Relaxed structures from a DFT study of S substituting for Co at the coincidence interface of Si-terminated CoSi2(111) with Si-terminated 3C-SiC(111)

They can include metastable forms and reference structures, such as a clean host or a free molecule. Learned potentials proposed many of the starting structures, and made any amorphous part.

A periodic cell (Co31SSi64), relaxed in r2SCAN:
96
Lattice="10.6311 0 0 0 10.6311 0 0 0 10.6311" pbc="T T T"
Si 1.298 1.339 1.329
Si 9.329 1.339 1.328
Si 1.326 3.996 1.324
Si 3.981 4.022 1.328
Si 6.645 4.022 1.33
Si 9.303 3.993 1.32
Si 1.329 6.649 1.319
Si 3.98 6.623 1.331
Si 6.648 6.621 1.326
Si 9.302 6.65 1.324
Si 1.299 9.305 1.329
Si 9.331 9.305 1.328
Si 3.866 1.456 1.446
Si 6.762 1.455 1.444
Si 3.867 9.19 1.444
Si 6.762 9.19 1.445
Co 2.679 0.007 2.63
Co 7.95 0.007 2.632
Co 5.314 2.644 2.631
Co 5.315 8.002 2.632
Co 10.629 2.666 2.655
Co 2.655 5.322 2.655
Co 7.973 5.323 2.654
Co 10.63 7.978 2.654
Si 1.328 1.334 3.984
Si 3.982 1.339 4.011
Si 6.644 1.34 4.014
Si 9.303 1.332 3.982
Si 1.327 3.994 3.981
Si 3.988 3.996 3.984
Si 6.642 3.994 3.984
Si 9.3 3.993 3.984
Si 3.989 6.649 3.983
Si 1.327 6.651 3.985
Si 6.64 6.65 3.986
Si 9.302 6.651 3.98
Si 1.329 9.31 3.98
Si 3.979 9.306 4.013
Si 6.649 9.304 4.011
Si 9.302 9.311 3.986
Co 5.314 0.007 5.312
Co 10.63 0.007 5.311
Co 2.655 2.668 5.312
Co 7.974 2.665 5.311
Co 5.314 5.322 5.312
Co 10.63 5.322 5.311
Co 2.654 7.979 5.312
Co 7.974 7.977 5.311
Si 1.327 1.333 6.637
Si 3.98 1.34 6.612
Si 6.65 1.338 6.61
Si 9.3 1.334 6.642
Si 1.327 3.993 6.643
Si 3.989 3.994 6.638
Si 6.64 3.995 6.641
Si 9.302 3.993 6.638
Si 6.64 6.648 6.639
Si 1.329 6.651 6.639
Si 3.987 6.651 6.64
Si 9.301 6.651 6.642
Si 1.326 9.312 6.641
Si 3.985 9.304 6.609
Si 6.646 9.305 6.612
Si 9.301 9.31 6.639
Co 2.678 0.006 7.991
Co 7.951 0.006 7.992
Co 5.314 2.642 7.991
Co 10.63 2.666 7.968
Co 2.655 5.321 7.969
Co 7.974 5.322 7.968
Co 0 7.978 7.967
Co 5.315 8 7.992
Si 3.866 1.455 9.177
Si 6.761 1.453 9.18
Si 3.867 9.189 9.179
Si 6.763 9.188 9.177
Si 1.298 1.339 9.295
Si 9.33 1.339 9.294
Si 1.327 3.994 9.299
Si 3.981 4.023 9.297
Si 6.649 4.021 9.291
Si 9.3 3.995 9.304
Si 3.983 6.622 9.293
Si 6.648 6.621 9.296
Si 9.303 6.648 9.299
Si 1.325 6.65 9.303
Si 1.299 9.305 9.294
Si 9.331 9.305 9.294
Co -0.001 0.006 10.627
S 5.315 0.006 10.627
Co 2.677 2.642 10.627
Co 7.948 2.642 10.627
Co 5.315 5.322 10.627
Co 10.63 5.322 10.627
Co 2.681 8.002 10.627
Co 7.952 8.002 10.627

A periodic cell (C52Co35SSi124), relaxed in r2SCAN with the first 53 atoms held:
212
Lattice="11.2757 0 0 -5.6379 9.765 0 0 0 22.6216" pbc="T T T"
Co 0.56 2.131 0.224
Co 3.724 2.077 0.18
Co 7.621 2.184 0.18
Co 5.58 5.506 0.18
Co -4.067 8.218 0.224
Co 3.518 9.182 0.224
Co -1.726 5.23 0.847
Co 1.977 5.653 0.847
Co -0.24 8.648 0.847
Si 2.005 0.775 1.145
Si 9.608 1.346 1.145
Si 5.312 7.645 1.145
Si 5.624 1.184 1.162
Si 0.259 4.25 1.183
Si 3.857 4.306 1.162
Si 7.444 4.276 1.162
Si -2.081 7.419 1.183
Si 1.834 7.861 1.183
Si 0.004 0 19.827
Si 6.062 1.487 19.945
Si 0.769 2.977 19.949
Si 3.901 3.776 19.945
Si 6.963 4.503 19.945
Si -3.438 7.615 19.949
Si 2.681 8.939 19.949
Si 2.999 0.852 20.002
Si 9.044 2.169 20.002
Si -1.332 5.279 19.962
Si 1.738 5.97 19.962
Si 4.882 6.745 20.002
Si -0.395 8.283 19.962
C -0.994 3.494 20.524
C 2.13 4.197 20.493
C -3.062 5.826 20.493
C 3.115 7.154 20.524
C -2.11 8.883 20.524
C 0.944 9.508 20.493
C 9.593 0.386 20.564
C 1.181 1.268 20.564
C 4.352 2.074 20.629
C 7.309 2.729 20.629
C 5.264 4.963 20.629
C 0.004 6.51 20.604
C 6.151 8.112 20.564
Si 5.642 3.255 22.177
Si 0.004 0 22.281
Si 2.08 3.745 22.298
Si -3.429 6.095 22.298
Si 1.361 9.69 22.298
Si -1.45 3.329 22.35
Si 3.486 6.842 22.35
Si -2.024 9.36 22.35
Si 0.004 6.51 22.529
Si 0.179 2.164 2.616
Si 3.775 2.165 2.599
Si 7.585 2.193 2.597
Si 5.65 5.467 2.601
Si -3.828 8.585 2.618
Si 3.733 8.849 2.616
Si 1.924 5.401 2.991
Si -1.859 5.491 2.991
Si 0.11 8.743 2.979
Co 1.96 1 3.392
Co 5.713 1.166 3.413
Co 9.507 1.208 3.405
Co 3.822 4.312 3.429
Co 7.529 4.376 3.409
Co 5.549 7.633 3.393
Co -1.837 7.68 3.421
Co 0.017 4.331 3.459
Co 1.969 7.612 3.465
Si 3.839 0.069 4.247
Si 7.629 0.098 4.241
Si 1.94 3.195 4.242
Si 5.696 3.291 4.23
Si 7.479 6.57 4.204
Si 0.043 0.027 4.254
Si -1.863 3.289 4.3
Si 0.051 6.543 4.301
Si 3.812 6.498 4.292
Si 1.943 1.11 5.719
Si 5.708 1.135 5.718
Si 9.49 1.133 5.748
Si 3.809 4.386 5.744
Si 7.589 4.365 5.731
Si -1.82 7.637 5.725
Si 5.661 7.654 5.721
Si 0.069 4.373 5.762
Si 1.937 7.649 5.769
Co 3.839 0.033 6.485
Co 7.576 0.051 6.523
Co 1.938 3.304 6.544
Co 5.704 3.3 6.499
Co -3.697 6.552 6.475
Co 0.096 0.04 6.603
Co -1.789 3.297 6.578
Co 0.054 6.552 6.56
Co 3.796 6.57 6.571
Si 3.839 2.207 7.186
Si 7.583 2.228 7.233
Si 5.681 5.458 7.17
Si -1.805 5.452 7.311
Si 1.928 5.481 7.348
Si -3.643 8.709 7.272
Si 0.071 8.727 7.306
Si 3.802 8.753 7.32
Si 0.086 2.232 7.361
Si 3.83 0.042 8.69
Si -3.662 6.418 8.696
Si 7.508 0.061 8.804
Si 0.003 0.159 8.831
Si -1.751 3.322 8.847
Si 5.702 3.327 8.774
Si 1.977 3.387 8.832
Si 0.067 6.57 8.819
Si 3.719 6.619 8.808
Co 3.832 2.169 9.413
Co 5.686 5.548 9.394
Co 7.603 2.243 9.464
Co 3.791 8.873 9.652
Co -1.791 5.467 9.782
Co 1.919 5.605 9.797
Co -0.103 8.696 9.767
Co 0.228 2.251 9.855
Si -1.991 7.656 9.945
Si 3.844 4.353 10.144
Si 2.08 1.095 10.193
Si 5.744 1.193 10.153
Si 9.469 1.321 10.246
Si 0.109 4.427 10.206
Si 7.495 4.39 10.175
Si 1.888 7.804 10.246
Si 5.388 7.51 10.318
S -3.946 8.514 10.797
Si 0.748 2.932 12.332
Si -1.363 5.28 12.27
Si 1.732 5.927 12.251
Si -0.405 8.29 12.263
Si 3.889 3.769 12.444
Si 2.611 8.916 12.421
Si 2.979 0.8 12.482
Si 6.046 1.48 12.467
Si 9.069 2.171 12.456
Si 6.945 4.484 12.471
Si 4.824 6.762 12.535
Si 5.625 9.696 12.616
Si -3.504 7.562 12.713
C -0.012 6.505 12.915
C -0.949 3.495 13.004
C 2.113 4.189 12.986
C 3.045 7.179 13.04
C 0.88 9.494 13.038
C 9.514 0.421 13.102
C 1.242 1.236 13.111
C 4.311 2.014 13.065
C 7.353 2.718 13.075
C 5.218 4.993 13.08
C -3.058 5.776 13.062
C -2.137 8.802 13.066
C 6.052 7.99 13.28
Si -0.009 6.501 14.844
Si -0.901 3.5 14.902
Si 2.134 4.235 14.899
Si 3.023 7.218 14.933
Si 0.862 9.49 14.934
Si 9.515 0.458 14.989
Si 1.273 1.251 14.988
Si 4.316 2.005 14.961
Si 7.361 2.727 14.964
Si 5.206 4.994 14.974
Si -3.034 5.747 14.97
Si -2.145 8.779 14.96
Si 6.058 7.997 15.096
C -0.474 1.749 15.549
C 0.407 4.753 15.507
C -1.726 7.009 15.535
C 1.287 7.733 15.526
C 4.771 0.256 15.574
C 7.786 0.972 15.578
C 2.579 2.507 15.567
C 5.63 3.241 15.571
C 8.661 3.987 15.567
C 3.456 5.48 15.554
C 6.516 6.232 15.615
C 4.306 8.473 15.6
C -3.887 9.273 15.588
Si -0.469 1.752 17.432
Si 0.413 4.758 17.418
Si -1.721 7.014 17.437
Si 1.295 7.736 17.43
Si 4.755 0.254 17.469
Si 7.789 0.961 17.465
Si 2.574 2.526 17.457
Si 5.634 3.247 17.455
Si 8.675 3.98 17.465
Si 3.472 5.506 17.457
Si 6.536 6.248 17.486
Si 4.327 8.48 17.461
Si -3.884 9.285 17.456
C 0.819 3.008 18.045
C 5.632 9.76 17.982
C 3.018 0.796 18.092
C 6.053 1.495 18.068
C 9.074 2.208 18.087
C 3.906 3.765 18.064
C 6.95 4.48 18.073
C -1.308 5.261 18.06
C 1.723 5.992 18.058
C 4.811 6.743 18.092
C -3.442 7.539 18.057
C -0.426 8.258 18.064
C 2.604 8.966 18.061

A periodic cell (C52Co35SSi124), relaxed in r2SCAN with the first 53 atoms held:
212
Lattice="11.2757 0 0 -5.6379 9.765 0 0 0 22.6216" pbc="T T T"
Co 0.56 2.131 0.224
Co 3.724 2.077 0.18
Co 7.621 2.184 0.18
Co 5.58 5.506 0.18
Co -4.067 8.218 0.224
Co 3.518 9.182 0.224
Co -1.726 5.23 0.847
Co 1.977 5.653 0.847
Co -0.24 8.648 0.847
Si 2.005 0.775 1.145
Si 9.608 1.346 1.145
Si 5.312 7.645 1.145
Si 5.624 1.184 1.162
Si 0.259 4.25 1.183
Si 3.857 4.306 1.162
Si 7.444 4.276 1.162
Si -2.081 7.419 1.183
Si 1.834 7.861 1.183
Si 0.004 0 19.827
Si 6.062 1.487 19.945
Si 0.769 2.977 19.949
Si 3.901 3.776 19.945
Si 6.963 4.503 19.945
Si -3.438 7.615 19.949
Si 2.681 8.939 19.949
Si 2.999 0.852 20.002
Si 9.044 2.169 20.002
Si -1.332 5.279 19.962
Si 1.738 5.97 19.962
Si 4.882 6.745 20.002
Si -0.395 8.283 19.962
C -0.994 3.494 20.524
C 2.13 4.197 20.493
C -3.062 5.826 20.493
C 3.115 7.154 20.524
C -2.11 8.883 20.524
C 0.944 9.508 20.493
C 9.593 0.386 20.564
C 1.181 1.268 20.564
C 4.352 2.074 20.629
C 7.309 2.729 20.629
C 5.264 4.963 20.629
C 0.004 6.51 20.604
C 6.151 8.112 20.564
Si 5.642 3.255 22.177
Si 0.004 0 22.281
Si 2.08 3.745 22.298
Si -3.429 6.095 22.298
Si 1.361 9.69 22.298
Si -1.45 3.329 22.35
Si 3.486 6.842 22.35
Si -2.024 9.36 22.35
Si 0.004 6.51 22.529
Si 0.166 2.15 2.618
Si 3.76 2.148 2.606
Si 7.563 2.179 2.599
Si 5.633 5.455 2.599
Si -3.85 8.573 2.611
Si 3.721 8.838 2.61
Si 1.907 5.377 2.988
Si -1.893 5.485 2.987
Si 0.088 8.73 2.982
Co 1.941 0.978 3.404
Co 5.69 1.145 3.435
Co 9.487 1.192 3.401
Co -0.01 4.321 3.438
Co 3.803 4.298 3.437
Co 7.501 4.36 3.404
Co 1.956 7.592 3.446
Co 5.529 7.617 3.393
Co -1.862 7.676 3.421
Si 7.613 0.073 4.248
Si 1.916 3.172 4.236
Si 5.674 3.274 4.236
Si 7.453 6.559 4.201
Si 0.015 0.004 4.273
Si 3.81 0.048 4.294
Si -1.888 3.275 4.27
Si 0.029 6.532 4.268
Si 3.793 6.483 4.303
Si 1.896 1.057 5.739
Si 9.46 1.104 5.737
Si 7.549 4.349 5.711
Si 0.049 4.354 5.735
Si -1.861 7.622 5.72
Si 1.928 7.635 5.748
Si 5.629 7.636 5.727
Si 5.66 1.097 5.751
Si 3.787 4.361 5.754
Co 7.556 0.02 6.542
Co -1.814 3.287 6.532
Co 1.902 3.262 6.528
Co 5.675 3.274 6.513
Co -3.732 6.533 6.458
Co 0.043 6.547 6.504
Co 0.023 0 6.631
Co 3.768 6.554 6.584
Co -1.863 9.75 6.571
Si 3.793 2.168 7.216
Si 7.559 2.197 7.201
Si 5.649 5.449 7.189
Si 0.074 2.143 7.333
Si 1.924 5.438 7.297
Si -1.834 5.467 7.282
Si 0.038 8.722 7.307
Si -3.755 8.681 7.351
Si 3.775 8.72 7.391
Si -1.718 3.159 8.721
Si 7.503 6.519 8.672
Si 0.086 6.58 8.683
Si 7.496 0.041 8.827
Si 5.624 3.242 8.764
Si 1.976 3.28 8.796
Si -1.895 9.724 8.828
Si 0.031 0.001 8.949
Si 3.73 6.593 8.85
Co 3.78 2.131 9.441
Co 7.623 2.259 9.444
Co 5.665 5.468 9.425
Co 1.844 5.533 9.738
Co -0.084 8.595 9.774
Co 0.197 2.205 9.881
Co -3.803 8.482 9.852
Co 3.682 8.84 9.897
Si 0.046 4.362 9.976
Si -1.903 7.458 10.048
Si 5.709 1.128 10.149
Si 3.797 4.315 10.138
Si 7.359 4.307 10.198
Si 1.857 7.675 10.222
Si 2.042 0.957 10.269
Si 9.445 1.277 10.31
Si 5.472 7.529 10.295
S -1.795 5.309 10.696
Si 0.762 2.939 12.307
Si 1.739 5.941 12.273
Si -0.38 8.302 12.26
Si 3.899 3.775 12.441
Si -3.463 7.632 12.354
Si 2.701 8.949 12.353
Si 2.998 0.8 12.455
Si 6.061 1.481 12.455
Si 9.075 2.194 12.492
Si 6.955 4.497 12.524
Si 4.835 6.761 12.471
Si 5.628 9.76 12.615
Si -1.35 5.274 12.738
C 2.118 4.201 12.977
C 0.018 6.524 12.996
C 3.063 7.197 13.018
C -2.126 8.814 13.005
C 0.935 9.494 13.003
C 9.545 0.464 13.133
C 1.263 1.257 13.111
C 4.327 2.023 13.057
C 7.359 2.726 13.092
C -0.916 3.481 13.088
C 5.223 5.005 13.083
C -3.093 5.831 13.137
C 6.097 8.033 13.124
Si 4.33 2.011 14.949
Si 2.142 4.244 14.9
Si 0.021 6.529 14.914
Si 3.042 7.23 14.914
Si -2.143 8.779 14.908
Si 0.888 9.499 14.912
Si 9.532 0.474 15.005
Si 1.29 1.26 14.988
Si 7.367 2.737 14.979
Si -0.88 3.484 14.974
Si 5.207 5.007 14.972
Si -3.064 5.793 15.005
Si 6.089 8.017 15.001
C 4.784 0.255 15.544
C 0.422 4.761 15.536
C 3.46 5.492 15.549
C -1.718 7.027 15.546
C 1.317 7.754 15.54
C 7.799 0.982 15.581
C -0.453 1.745 15.582
C 2.592 2.516 15.562
C 5.635 3.253 15.573
C 8.664 4.007 15.578
C 6.497 6.265 15.61
C 4.337 8.48 15.565
C -3.875 9.275 15.558
Si 0.423 4.763 17.438
Si -1.716 7.026 17.443
Si 1.31 7.749 17.439
Si 4.346 8.481 17.443
Si -3.877 9.284 17.438
Si 4.763 0.256 17.451
Si 7.795 0.967 17.467
Si -0.458 1.75 17.452
Si 2.582 2.529 17.456
Si 5.637 3.253 17.455
Si 8.676 3.99 17.474
Si 3.475 5.512 17.455
Si 6.529 6.268 17.484
C -5.633 9.758 17.98
C 3.024 0.796 18.08
C 6.056 1.499 18.064
C 9.079 2.214 18.09
C 0.827 3.01 18.052
C 3.909 3.77 18.062
C 6.949 4.493 18.069
C -1.303 5.269 18.064
C 1.73 6 18.063
C 4.81 6.749 18.092
C -3.439 7.545 18.055
C -0.416 8.266 18.063
C 2.621 8.973 18.055

A periodic cell (C52Co35SSi124), relaxed in r2SCAN with the first 53 atoms held:
212
Lattice="11.2757 0 0 -5.6379 9.765 0 0 0 22.6216" pbc="T T T"
Co 0.56 2.131 0.224
Co 3.724 2.077 0.18
Co 7.621 2.184 0.18
Co 5.58 5.506 0.18
Co -4.067 8.218 0.224
Co 3.518 9.182 0.224
Co -1.726 5.23 0.847
Co 1.977 5.653 0.847
Co -0.24 8.648 0.847
Si 2.005 0.775 1.145
Si 9.608 1.346 1.145
Si 5.312 7.645 1.145
Si 5.624 1.184 1.162
Si 0.259 4.25 1.183
Si 3.857 4.306 1.162
Si 7.444 4.276 1.162
Si -2.081 7.419 1.183
Si 1.834 7.861 1.183
Si 0.004 0 19.827
Si 6.062 1.487 19.945
Si 0.769 2.977 19.949
Si 3.901 3.776 19.945
Si 6.963 4.503 19.945
Si -3.438 7.615 19.949
Si 2.681 8.939 19.949
Si 2.999 0.852 20.002
Si 9.044 2.169 20.002
Si -1.332 5.279 19.962
Si 1.738 5.97 19.962
Si 4.882 6.745 20.002
Si -0.395 8.283 19.962
C -0.994 3.494 20.524
C 2.13 4.197 20.493
C -3.062 5.826 20.493
C 3.115 7.154 20.524
C -2.11 8.883 20.524
C 0.944 9.508 20.493
C 9.593 0.386 20.564
C 1.181 1.268 20.564
C 4.352 2.074 20.629
C 7.309 2.729 20.629
C 5.264 4.963 20.629
C 0.004 6.51 20.604
C 6.151 8.112 20.564
Si 5.642 3.255 22.177
Si 0.004 0 22.281
Si 2.08 3.745 22.298
Si -3.429 6.095 22.298
Si 1.361 9.69 22.298
Si -1.45 3.329 22.35
Si 3.486 6.842 22.35
Si -2.024 9.36 22.35
Si 0.004 6.51 22.529
Si 0.136 2.136 2.624
Si 3.728 2.138 2.598
Si 7.527 2.164 2.596
Si 5.603 5.443 2.599
Si -3.875 8.555 2.621
Si 3.69 8.815 2.621
Si -1.957 5.44 2.99
Si 1.835 5.354 2.989
Si 0.012 8.675 2.995
Co 1.911 0.968 3.405
Co 5.643 1.103 3.413
Co 9.443 1.178 3.396
Co 3.752 4.292 3.42
Co 7.433 4.325 3.426
Co 1.898 7.567 3.443
Co 5.494 7.598 3.396
Co -0.059 4.285 3.466
Co -1.926 7.626 3.471
Si 7.559 0.042 4.228
Si 5.608 3.234 4.234
Si 7.401 6.52 4.234
Si 5.61 9.757 4.238
Si 3.758 0.012 4.305
Si 1.877 3.158 4.259
Si 9.326 3.257 4.299
Si -0.033 6.491 4.316
Si 3.742 6.468 4.285
Si 1.816 1.035 5.739
Si 5.606 1.057 5.723
Si 9.376 1.082 5.729
Si 7.483 4.31 5.739
Si 3.722 4.358 5.728
Si 5.57 7.598 5.73
Si -0.021 4.313 5.785
Si -1.931 7.584 5.782
Si 1.837 7.59 5.756
Co 5.582 3.228 6.511
Co 7.477 6.477 6.511
Co 1.824 9.747 6.518
Co 1.878 3.24 6.578
Co 9.382 3.248 6.566
Co -0.044 6.497 6.575
Co 3.696 6.516 6.565
Co -1.925 9.753 6.598
Co 5.577 9.756 6.563
Si 3.743 2.142 7.134
Si 7.504 2.155 7.198
Si 5.585 5.424 7.191
Si 1.83 5.449 7.34
Si -3.85 8.632 7.285
Si -0.05 8.65 7.349
Si 3.696 8.692 7.347
Si -0.029 2.142 7.35
Si -1.915 5.4 7.362
Si 5.69 3.292 8.708
Si -1.858 3.226 8.837
Si 1.746 3.369 8.791
Si 7.493 6.391 8.801
Si -0.071 6.489 8.848
Si 3.656 6.59 8.822
Si -2.026 9.502 8.804
Si 1.77 9.743 8.777
Si 5.526 9.742 8.836
Co 7.433 2.162 9.427
Co 5.536 5.368 9.42
S 3.743 2.097 9.615
Co -3.889 8.523 9.567
Co 0.103 2.181 9.714
Co -1.843 5.334 9.785
Co 1.844 5.476 9.777
Co -0.203 8.633 9.81
Co 3.573 8.789 9.765
Si 5.726 1.031 10.229
Si 9.343 1.245 10.242
Si 7.445 4.336 10.177
Si 3.737 4.409 10.244
Si 5.416 7.501 10.207
Si 1.747 7.652 10.201
Si 0.021 4.315 10.273
Si -2.075 7.454 10.285
Si 1.438 0.649 10.657
Si -1.346 5.268 12.301
Si 1.75 5.958 12.29
Si -0.375 8.31 12.273
Si 2.722 8.957 12.341
Si 0.803 2.995 12.448
Si -3.391 7.563 12.445
Si 0.089 0.022 12.537
Si 2.977 0.801 12.51
Si 6.076 1.494 12.495
Si 9.114 2.179 12.463
Si 3.91 3.8 12.501
Si 6.974 4.496 12.478
Si 4.876 6.795 12.457
C 0.006 6.515 12.93
C -0.92 3.505 13.041
C 2.148 4.241 13.045
C 3.091 7.211 13.002
C -2.112 8.823 13.047
C 0.948 9.501 13.003
C 9.595 0.452 13.093
C 4.332 2.031 13.056
C 7.386 2.728 13.071
C 5.249 5.025 13.075
C -3.026 5.779 13.053
C 6.163 8.032 13.115
C 1.291 1.326 13.218
Si -0.882 3.511 14.935
Si 2.163 4.264 14.946
Si -3.011 5.767 14.948
Si 0.011 6.513 14.856
Si 3.062 7.24 14.905
Si -2.13 8.786 14.933
Si 0.904 9.498 14.913
Si 9.563 0.475 14.968
Si 1.304 1.291 15.041
Si 4.338 2.018 14.966
Si 7.389 2.739 14.966
Si 5.236 5.021 14.968
Si 6.126 8.018 14.982
C 0.426 4.768 15.53
C -1.705 7.023 15.531
C 1.321 7.743 15.514
C 4.365 8.483 15.549
C 4.8 0.261 15.552
C 7.822 0.98 15.565
C -0.453 1.767 15.579
C 2.616 2.536 15.602
C 5.654 3.258 15.564
C 8.679 4.005 15.572
C 3.488 5.509 15.559
C 6.544 6.263 15.584
C -3.859 9.289 15.573
Si -0.458 1.761 17.446
Si 0.425 4.767 17.431
Si -1.708 7.023 17.432
Si 1.316 7.745 17.422
Si 4.359 8.485 17.43
Si -3.87 9.287 17.444
Si 4.773 0.258 17.456
Si 7.808 0.967 17.455
Si 2.597 2.54 17.476
Si 5.649 3.257 17.452
Si 8.685 3.991 17.466
Si 3.492 5.522 17.46
Si 6.552 6.267 17.466
C 0.01 0 17.981
C 2.629 8.971 18.047
C 3.033 0.8 18.09
C 6.067 1.501 18.063
C 9.082 2.216 18.093
C 0.832 3.015 18.055
C 3.923 3.779 18.071
C 6.959 4.495 18.068
C -1.298 5.269 18.065
C 1.738 6.001 18.061
C 4.829 6.754 18.088
C -3.428 7.547 18.055
C -0.41 8.264 18.059

A slab (C52Co35SSi124, net moment 1 μB), relaxed in r2SCAN with the first 53 atoms held:
212
Lattice="11.2757 0 0 -5.6379 9.765 0 0 0 33.52" pbc="T T F"
Si 0.004 0 13.895
Si 6.061 1.487 14.012
Si 0.769 2.977 14.017
Si 3.901 3.776 14.012
Si 6.963 4.503 14.012
Si -1.332 5.278 14.03
Si 1.738 5.97 14.03
Si -3.438 7.615 14.017
Si -0.395 8.283 14.03
Si 2.681 8.939 14.017
Si 2.999 0.852 14.07
Si 9.044 2.168 14.07
Si 4.882 6.745 14.07
C 9.593 0.386 14.632
C 1.181 1.268 14.632
C -0.994 3.494 14.591
C 2.13 4.197 14.561
C -3.062 5.826 14.561
C 3.115 7.154 14.591
C 6.151 8.112 14.632
C -2.11 8.883 14.591
C 0.944 9.508 14.561
C 4.352 2.074 14.696
C 7.309 2.729 14.696
C 5.264 4.963 14.696
C 0.004 6.51 14.671
Si 5.642 3.255 16.244
Si 0.004 0 16.348
Si -1.45 3.329 16.417
Si 2.08 3.745 16.365
Si -3.429 6.095 16.365
Si 3.485 6.842 16.417
Si -2.024 9.36 16.417
Si 1.361 9.69 16.365
Si 0.004 6.51 16.596
Co 0.56 2.131 16.913
Co 3.724 2.077 16.869
Co 7.621 2.183 16.869
Co 5.58 5.505 16.869
Co -4.067 8.218 16.913
Co 3.518 9.182 16.913
Co -1.726 5.23 17.536
Co 1.977 5.653 17.536
Co -0.24 8.648 17.536
Si 2.005 0.775 17.835
Si 9.608 1.346 17.835
Si 5.312 7.645 17.835
Si 5.624 1.184 17.851
Si 0.259 4.25 17.872
Si 3.857 4.306 17.851
Si 7.444 4.276 17.851
Si -2.081 7.419 17.872
Si 1.834 7.861 17.872
Si 0 -0.001 6.504
Si 3.037 0.752 6.504
Si 6.074 1.502 6.512
Si 9.109 2.252 6.503
Si 0.878 3.01 6.504
Si 3.914 3.759 6.513
Si 6.946 4.509 6.514
Si -1.298 5.26 6.5
Si 1.74 6.007 6.501
Si 4.777 6.758 6.506
Si -3.462 7.508 6.505
Si -0.429 8.264 6.5
Si 2.599 9.009 6.505
C 9.538 0.496 7.092
C 1.301 1.254 7.091
C 4.338 2.002 7.103
C 7.377 2.755 7.103
C -0.861 3.506 7.087
C 2.179 4.26 7.102
C 5.214 5.01 7.108
C -3.026 5.757 7.105
C 0.007 6.51 7.09
C 3.041 7.258 7.092
C 6.081 8.011 7.093
C -2.161 8.764 7.091
C 0.868 9.514 7.103
Si 9.538 0.494 8.994
Si 1.3 1.259 8.994
Si 4.335 2.005 9.007
Si 7.377 2.75 9.007
Si -0.864 3.506 8.991
Si 2.174 4.265 9.006
Si 5.214 5.011 9.01
Si -3.023 5.756 9.007
Si 0.005 6.51 8.994
Si 3.04 7.258 8.994
Si 6.084 8.012 8.995
Si -2.161 8.765 8.994
Si 0.865 9.511 9.006
C 4.766 0.251 9.623
C 7.804 0.992 9.617
C -0.443 1.754 9.595
C 2.599 2.514 9.616
C 5.641 3.255 9.615
C 8.682 3.998 9.622
C 0.434 4.76 9.608
C 3.479 5.516 9.624
C 6.522 6.261 9.618
C -1.725 7.013 9.61
C 1.305 7.757 9.61
C 4.345 8.502 9.597
C -3.891 9.274 9.596
Si 4.756 0.255 11.525
Si 7.802 0.972 11.515
Si -0.453 1.754 11.487
Si 2.584 2.526 11.515
Si 5.642 3.255 11.508
Si 8.683 3.988 11.525
Si 0.426 4.761 11.507
Si 3.487 5.523 11.525
Si 6.54 6.268 11.516
Si -1.722 7.02 11.508
Si 1.308 7.75 11.508
Si 4.352 8.493 11.488
Si -3.887 9.284 11.487
C 0.004 0 12.04
C 3.019 0.794 12.146
C 6.059 1.499 12.123
C 9.085 2.214 12.146
C 0.829 3.007 12.113
C 3.913 3.772 12.123
C 6.954 4.494 12.123
C -1.302 5.266 12.13
C 1.734 6.001 12.13
C 4.822 6.758 12.146
C -3.442 7.547 12.114
C -0.42 8.263 12.131
C 2.625 8.977 12.113
Si 0.158 2.14 19.315
Si 3.752 2.136 19.294
Si 7.547 2.18 19.302
Si 5.612 5.447 19.303
Si -3.863 8.554 19.316
Si 3.703 8.832 19.315
Si 1.86 5.368 19.685
Si -1.936 5.46 19.687
Si 0.05 8.693 19.686
Co 1.939 0.96 20.078
Co 5.677 1.129 20.114
Co 9.472 1.2 20.09
Co 3.775 4.282 20.113
Co 7.444 4.345 20.133
Co 5.498 7.606 20.092
Co -0.045 4.293 20.155
Co -1.903 7.649 20.162
Co 1.937 7.582 20.16
Si 0.002 0.002 20.919
Si 7.585 0.064 20.938
Si 1.897 3.157 20.936
Si 3.804 0.041 20.997
Si 5.627 3.248 20.974
Si 9.329 3.278 21.01
Si 3.767 6.44 20.997
Si -0.007 6.506 21.016
Si 7.423 6.538 20.952
Si 1.882 1.051 22.42
Si 9.414 1.104 22.447
Si 3.757 4.321 22.45
Si 5.651 1.092 22.451
Si -0.012 4.325 22.496
Si 7.49 4.338 22.486
Si -1.891 7.608 22.499
Si 1.886 7.592 22.492
Si 5.608 7.599 22.451
Co 0.001 0 23.226
Co 7.531 0.005 23.219
Co 1.878 3.225 23.21
Co 7.497 6.521 23.233
Co 3.773 0.018 23.259
Co 5.62 3.245 23.255
Co 9.376 3.262 23.272
Co -0.005 6.509 23.265
Co 3.752 6.481 23.262
Si -0.021 2.17 24.034
Si 7.52 2.166 24.048
Si 1.859 5.412 24.047
Si 5.64 5.428 24.047
Si -3.759 8.678 24.037
Si 3.76 8.667 24.027
Si 3.749 2.168 24.081
Si -1.891 5.435 24.063
Si 0.014 8.671 24.053
Si 1.875 3.243 25.481
Si 5.63 3.249 25.51
Si 1.901 9.747 25.534
Si 5.605 9.745 25.539
Si -1.879 9.759 25.507
Si 9.387 3.225 25.579
Si 0.017 6.52 25.573
Si 3.745 6.533 25.556
Si 7.484 6.523 25.564
Co 0.066 2.155 26.335
Co -1.892 5.424 26.346
Co 5.589 5.359 26.35
Co -3.739 8.742 26.339
Co 3.753 8.678 26.305
Co 7.433 2.154 26.352
Co 1.913 5.348 26.351
Co -0.027 8.744 26.361
Si 1.972 1.137 27.004
Si 5.539 1.129 27.036
Si 9.392 1.116 26.983
Si 3.748 4.235 27.025
Si -0.035 4.346 26.991
Si 7.533 4.349 26.994
Si -1.883 7.568 26.996
Si 1.845 7.563 26.997
Si 5.662 7.572 26.985
S 3.744 2.169 28.142
